Relaxed structures from a DFT study of a free-standing 1.11 nm thick (0001) film of MoP (P-6m2); 7 atomic layers, both faces Mo-terminated, with 5.5 N atoms/nm² adsorbed in an ordered layer on the top face

They can include metastable forms, forms that only their symmetry keeps from distorting, and reference structures, such as a clean host or a free molecule. Many lattices were held, and may come from another functional.

A film (8 Mo, 1 N and 6 P atoms), relaxed in PBEsol:
15
Lattice="4.8539 2.8024 0 -1.618 2.8024 0 0 0 24.5" pbc="T T F"
Mo -1.518 2.813 7.657
Mo 1.721 2.814 7.663
P 0.096 3.744 9.047
P 3.34 3.75 9.046
Mo -1.524 2.81 10.714
Mo 1.716 2.814 10.704
P 0.088 3.744 12.269
P 3.339 3.75 12.278
Mo 1.719 2.819 13.842
Mo -1.53 2.808 13.902
P 0.138 3.775 15.415
P 3.27 3.711 15.487
Mo 1.477 2.679 16.951
Mo -1.28 2.954 17.086
N -0.039 1.802 18.026

A film (8 Mo, 1 N and 6 P atoms), relaxed in r2SCAN:
15
Lattice="4.8539 2.8024 0 -1.618 2.8024 0 0 0 24.5" pbc="T T F"
Mo 1.606 2.813 7.578
Mo 4.843 2.813 7.585
P 1.611 0.947 8.975
P 3.22 3.744 8.975
Mo 1.603 2.811 10.666
Mo 4.844 2.814 10.654
P 1.61 0.947 12.236
P 3.22 3.744 12.228
Mo 4.842 2.813 13.821
Mo 1.605 2.812 13.877
P 3.268 3.772 15.425
P 1.545 0.909 15.454
Mo 4.631 2.691 16.957
Mo 1.84 2.948 17.088
N 3.086 1.799 18.022

A film (8 Mo, 1 N and 6 P atoms), relaxed in PBEsol:
15
Lattice="4.8539 2.8024 0 -1.618 2.8024 0 0 0 24.5" pbc="T T F"
Mo 1.592 2.794 7.598
Mo 4.849 2.806 7.603
P 1.608 0.935 8.998
P 3.213 3.73 8.98
Mo 4.839 2.801 10.644
Mo 1.599 2.798 10.652
P 1.59 0.924 12.236
P 3.23 3.739 12.208
Mo 1.651 2.828 13.806
Mo 4.774 2.763 13.816
P 1.569 0.912 15.247
P 3.237 3.744 15.587
Mo 0.188 0.115 16.944
Mo 1.498 2.739 16.98
N 1.737 1.01 17.897

A film (8 Mo, 1 N and 6 P atoms), relaxed in r2SCAN:
15
Lattice="4.8539 2.8024 0 -1.618 2.8024 0 0 0 24.5" pbc="T T F"
Mo 1.593 2.794 7.551
Mo 4.844 2.803 7.557
P 3.212 3.729 8.942
P 1.606 0.934 8.959
Mo 1.601 2.799 10.638
Mo 4.838 2.8 10.63
P 1.592 0.926 12.229
P 3.23 3.74 12.208
Mo 1.646 2.825 13.82
Mo 4.772 2.762 13.826
P 1.56 0.907 15.269
P 3.235 3.742 15.625
Mo 0.182 0.112 16.978
Mo 1.504 2.743 17.026
N 1.758 1.022 17.94
